Relaxed structures from a DFT study of a free-standing (-101) film of 8 cation layers cut from monoclinic (P21/c) Hf0.5Zr0.5O2; Hf and Zr in alternate planes, with 1 HF taken up on each face per 35 Å² cell

They can include metastable forms, forms that only their symmetry keeps from distorting, and reference structures, such as a clean host or a free molecule. Many lattices were held, and may come from another functional. Learned potentials proposed many of the starting structures, and made any amorphous part.

A film (2 F, 2 H, 8 Hf, 32 O and 8 Zr atoms), relaxed in r2SCAN+rVV10:
52
Lattice="5.2088 0 0 0 6.7262 0 0 0 32.2" pbc="T T F"
F 0.212 0.734 7.006
H 1.062 3.234 7.294
O 0.587 3.101 8.119
Hf 0.153 1.021 8.906
O 1.229 5.891 9.102
O 3.967 6.246 9.317
Zr 5.062 4.465 9.536
O 4.173 2.475 9.846
O 1.65 1.375 10.248
Zr 2.405 6.129 10.786
O 1.311 4.11 11
O 3.85 4.563 11.305
Hf 2.826 2.618 11.387
O 3.51 0.725 11.963
O 0.871 6.28 12.225
Hf 0.227 4.368 12.884
O 1.283 2.398 12.99
O 3.964 2.858 13.242
Zr 5.011 0.876 13.373
O 4.334 5.656 14.019
O 1.738 4.571 14.227
Zr 2.406 2.614 14.837
O 1.36 0.627 14.985
O 3.885 1.1 15.234
Hf 2.83 5.865 15.39
O 3.464 3.927 16.017
O 0.859 2.802 16.181
Hf 0.226 0.864 16.81
O 1.281 5.629 16.965
O 3.964 6.102 17.214
Zr 5.01 4.115 17.362
O 4.342 2.158 17.973
O 1.729 1.073 18.18
Zr 2.406 5.852 18.827
O 1.36 3.871 18.958
O 3.886 4.331 19.209
Hf 2.83 2.361 19.315
O 3.475 0.448 19.974
O 0.902 6.004 20.234
Hf 0.22 4.111 20.813
O 1.245 2.165 20.894
O 3.915 2.62 21.199
Zr 5.009 0.599 21.414
O 4.256 5.355 21.954
O 1.57 4.255 22.351
Zr 2.457 2.265 22.664
O 1.363 0.483 22.882
O 3.833 0.839 23.098
Hf 2.757 5.708 23.294
O 3.19 3.628 24.081
H 3.661 3.496 24.908
F 2.815 5.994 25.194
